Relaxed surfaces of Li5BO4 (Pmmn)

Miller indices refer to the conventional cell with roughly a = 6.0 Å, b = 5.8 Å, c = 4.4 Å. A slab's termination, or an adsorbate's site, needn't be the most stable one. Unless it was free, the lattice is the bulk crystal's, which may come from another functional.

A (021) slab (10 B, 50 Li and 40 O atoms), relaxed in r2SCAN:
100
Lattice="5.8775 0 0 0 10.8203 0 0 0 25.8324" pbc="T T F"
Li 2.942 0.84 7.116
Li 5.874 0.84 7.116
Li 1.469 3.367 7.214
Li 3.002 5.991 7.444
Li 5.814 5.991 7.444
B 4.408 3.351 7.624
O 4.408 1.935 7.735
O 3.194 3.996 7.668
O 5.623 3.996 7.668
O 1.469 6.917 7.688
O 1.469 1.519 7.926
Li 0.092 8.205 8.023
Li 2.847 8.205 8.023
O 4.408 7.025 8.212
O 0.219 10.193 8.172
O 2.72 10.193 8.172
B 1.469 10.79 8.632
Li 4.408 0.042 8.783
Li 0.149 2.402 8.9
Li 2.79 2.402 8.9
Li 2.964 4.719 9.539
Li 5.852 4.719 9.539
Li 1.469 6.987 9.548
B 4.408 7.098 9.689
Li 2.974 9.629 10.001
Li 5.842 9.629 10.001
O 1.469 0.087 10.115
O 3.156 7.776 10.185
O 5.661 7.776 10.185
O 4.408 5.66 10.319
O 0.208 3.056 10.647
O 2.731 3.056 10.647
O 1.469 5.149 10.601
O 4.408 10.778 10.703
Li 0.035 1.12 10.852
Li 2.904 1.12 10.852
B 1.469 3.755 11.137
Li 4.408 3.954 11.221
Li 0.055 6.252 11.304
Li 2.884 6.252 11.304
Li 3.009 8.372 12.002
Li 5.808 8.372 12.002
Li 1.469 10.652 12.122
B 4.408 10.799 12.234
Li 3.01 2.61 12.548
Li 5.806 2.61 12.548
O 1.469 3.729 12.646
O 3.152 0.681 12.68
O 5.664 0.681 12.68
O 4.408 9.41 12.818
O 1.469 8.918 13.014
O 4.408 3.779 13.186
O 0.214 6.827 13.153
O 2.725 6.827 13.153
Li 0.071 4.898 13.284
Li 2.867 4.898 13.284
B 1.469 7.529 13.599
Li 4.408 7.676 13.711
Li 0.07 9.956 13.83
Li 2.869 9.956 13.83
Li 2.994 1.256 14.529
Li 5.823 1.256 14.529
Li 1.469 3.554 14.611
B 4.408 3.752 14.695
Li 2.974 6.388 14.981
Li 5.843 6.388 14.981
O 1.469 7.55 15.13
O 4.408 2.359 15.231
O 3.147 4.452 15.186
O 5.669 4.452 15.186
O 1.469 1.847 15.514
O 0.217 10.552 15.648
O 2.722 10.552 15.648
O 4.408 7.421 15.718
Li 0.035 8.699 15.831
Li 2.904 8.699 15.831
B 1.469 0.41 16.143
Li 4.408 0.52 16.284
Li 0.025 2.789 16.293
Li 2.914 2.789 16.293
Li 3.088 5.106 16.932
Li 5.728 5.106 16.932
Li 1.469 7.466 17.049
B 4.408 7.538 17.2
O 1.469 0.483 17.62
O 3.157 8.135 17.66
O 5.659 8.135 17.66
Li 3.031 10.123 17.81
Li 5.786 10.123 17.81
O 4.408 5.989 17.907
O 4.408 0.591 18.144
O 1.469 5.573 18.097
O 0.255 3.512 18.165
O 2.684 3.512 18.165
B 1.469 4.157 18.208
Li 0.064 1.517 18.389
Li 2.875 1.517 18.389
Li 4.408 4.141 18.618
Li 0.003 6.668 18.717
Li 2.935 6.668 18.717

A (201) slab (10 B, 50 Li and 40 O atoms), relaxed in r2SCAN:
100
Lattice="5.9868 0 0 0 10.7601 0 0 0 25.192" pbc="T T F"
Li 3.12 1.119 7.028
Li 5.861 1.119 7.028
Li 3.194 6.593 7.222
Li 5.787 6.593 7.222
Li 4.49 3.518 7.39
O 1.497 6.004 7.526
O 3.284 8.491 7.638
O 5.696 8.491 7.638
B 4.49 9.144 7.562
O 1.497 0.689 7.718
O 4.49 10.561 7.657
O 0.216 2.764 7.76
O 2.777 2.764 7.76
O 4.49 5.374 8.023
Li 0.352 4.683 8.146
Li 2.641 4.683 8.146
Li 1.497 7.736 8.068
B 1.497 2.109 8.231
Li 0.346 10.169 8.376
Li 2.647 10.169 8.376
B 4.49 5.36 9.543
Li 3.295 2.808 9.595
Li 5.686 2.808 9.595
Li 3.27 8.12 9.577
Li 5.71 8.12 9.577
O 1.497 2.138 9.756
Li 4.49 10.656 9.803
O 3.249 4.659 10.024
O 5.732 4.659 10.024
O 4.49 6.767 10.14
O 1.497 7.78 10.132
O 0.227 9.856 10.244
O 2.766 9.856 10.244
Li 1.497 3.92 10.519
O 4.49 1.643 10.587
Li 0.316 0.973 10.734
Li 2.678 0.973 10.734
Li 0.317 6.328 10.708
Li 2.677 6.328 10.708
B 1.497 9.144 10.722
Li 3.302 4.346 11.92
Li 5.678 4.346 11.92
B 4.49 1.647 12.099
Li 4.49 6.81 12.104
Li 3.298 9.842 12.099
Li 5.683 9.842 12.099
O 1.497 9.153 12.221
O 1.497 3.957 12.509
O 3.234 0.937 12.566
O 5.746 0.937 12.566
O 0.24 6.048 12.626
O 2.753 6.048 12.626
O 4.49 3.029 12.682
O 4.49 8.592 12.971
Li 1.497 0.175 13.088
B 1.497 5.339 13.093
Li 0.304 7.903 13.093
Li 2.689 7.903 13.093
Li 0.309 2.639 13.272
Li 2.685 2.639 13.272
Li 3.31 0.657 14.484
Li 5.67 0.657 14.484
Li 3.309 6.012 14.458
Li 5.671 6.012 14.458
B 4.49 8.602 14.47
O 1.497 5.342 14.605
Li 4.49 3.065 14.673
O 3.22 7.889 14.947
O 5.76 7.889 14.947
O 1.497 0.218 15.052
O 4.49 9.965 15.06
O 0.255 2.327 15.168
O 2.738 2.327 15.168
O 4.49 4.847 15.436
Li 1.497 7.089 15.389
B 1.497 1.626 15.649
Li 0.301 4.177 15.597
Li 2.692 4.177 15.597
Li 0.277 9.625 15.615
Li 2.716 9.625 15.615
Li 3.34 7.577 16.816
Li 5.641 7.577 16.816
Li 3.346 2.303 17.046
Li 5.634 2.303 17.046
B 4.49 4.876 16.961
Li 4.49 10.009 17.124
O 1.497 1.611 17.169
O 3.209 4.221 17.432
O 5.771 4.221 17.432
O 4.49 6.296 17.474
O 1.497 7.184 17.535
B 1.497 8.601 17.63
O 0.291 9.255 17.554
O 2.702 9.255 17.554
O 4.49 0.982 17.666
Li 1.497 3.467 17.802
Li 0.2 0.392 17.97
Li 2.793 0.392 17.97
Li 0.126 5.867 18.164
Li 2.867 5.867 18.164

A (031) slab (12 B, 60 Li and 48 O atoms), relaxed in r2SCAN with the first 49 atoms held:
120
Lattice="5.8775 0 0 0 14.7859 0 0 0 25.1305" pbc="T T F"
O 1.469 8.207 10.685
O 0.211 11.298 10.679
O 2.728 11.298 10.679
Li 1.469 4.238 10.827
Li 2.996 7.053 10.771
Li 5.82 7.053 10.771
Li 0.057 14.514 10.802
Li 2.881 14.514 10.802
B 4.408 4.423 10.909
B 1.469 12.06 11.017
Li 2.996 1.968 11.123
Li 5.82 1.968 11.123
Li 4.408 12.244 11.098
O 3.15 5.184 11.246
O 5.666 5.184 11.246
O 4.408 8.275 11.241
Li 0.057 9.43 11.154
Li 2.881 9.43 11.154
O 4.408 3.137 11.713
O 1.469 2.68 12.036
O 0.211 0.633 12.504
O 2.728 0.633 12.504
O 1.469 12.328 12.509
Li 0.057 3.849 12.626
Li 2.881 3.849 12.626
Li 2.996 11.173 12.596
Li 5.82 11.173 12.596
Li 1.469 8.359 12.651
B 4.408 8.543 12.733
B 1.469 1.394 12.841
Li 4.408 1.579 12.923
Li 2.996 6.089 12.948
Li 5.82 6.089 12.948
Li 0.057 13.55 12.979
Li 2.881 13.55 12.979
O 3.15 9.305 13.07
O 5.666 9.305 13.07
O 4.408 12.396 13.065
O 4.408 7.258 13.538
O 1.469 6.8 13.861
O 1.469 1.662 14.334
O 0.211 4.754 14.329
O 2.728 4.754 14.329
Li 2.996 0.508 14.421
Li 5.82 0.508 14.421
Li 0.057 7.97 14.451
Li 2.881 7.97 14.451
Li 1.469 12.479 14.476
B 4.408 12.664 14.558
Li 4.408 3.4 6.729
O 0.251 2.96 7.047
O 2.688 2.96 7.047
Li 3.012 13.568 6.987
Li 5.804 13.568 6.987
Li 1.469 11.013 7.216
O 1.469 14.466 7.17
Li 0.105 1.009 7.289
Li 2.834 1.009 7.289
B 1.469 3.334 7.559
Li 0.01 8.496 7.575
Li 2.928 8.496 7.575
B 4.408 11.027 7.63
O 3.195 11.667 7.558
O 5.621 11.667 7.558
O 4.408 14.699 7.617
O 4.408 9.657 8.002
O 1.469 9.303 8.299
O 1.469 3.981 8.823
Li 3.145 2.877 8.94
Li 5.671 2.877 8.94
O 0.216 7.229 8.867
O 2.722 7.229 8.867
Li 1.469 0.148 8.976
Li 0.148 10.377 9.047
Li 2.791 10.377 9.047
B 4.408 0.278 9.065
Li 0.018 5.287 9.144
Li 2.921 5.287 9.144
B 1.469 7.886 9.227
Li 4.408 8.021 9.321
Li 2.966 12.772 9.264
Li 5.851 12.772 9.264
O 3.164 1.034 9.413
O 5.653 1.034 9.413
O 4.408 4.156 9.434
O 4.408 13.762 9.939
O 1.469 13.328 10.248
B 1.469 5.46 14.687
O 4.408 1.715 14.84
Li 0.041 2.916 14.81
Li 2.897 2.916 14.81
Li 4.408 5.722 14.806
Li 3.163 10.167 14.787
Li 5.653 10.167 14.787
O 3.141 13.377 14.947
O 5.675 13.377 14.947
O 4.408 11.369 15.34
O 1.469 10.847 15.733
B 1.469 9.484 16.116
O 1.469 5.731 16.161
O 0.263 8.837 16.188
O 2.675 8.837 16.188
Li 2.947 11.958 16.22
Li 5.869 11.958 16.22
Li 1.469 1.916 16.277
B 4.408 2.034 16.355
Li 3.015 4.627 16.47
Li 5.801 4.627 16.47
O 4.408 6.379 16.607
Li 2.965 14.496 16.596
Li 5.852 14.496 16.596
O 3.168 2.771 16.676
O 5.649 2.771 16.676
Li 0.23 6.894 16.713
Li 2.709 6.894 16.713
Li 4.408 8.296 16.667
O 4.408 0.727 17.151
O 1.469 0.348 17.404
Li 0.043 1.421 17.967
Li 2.896 1.421 17.967
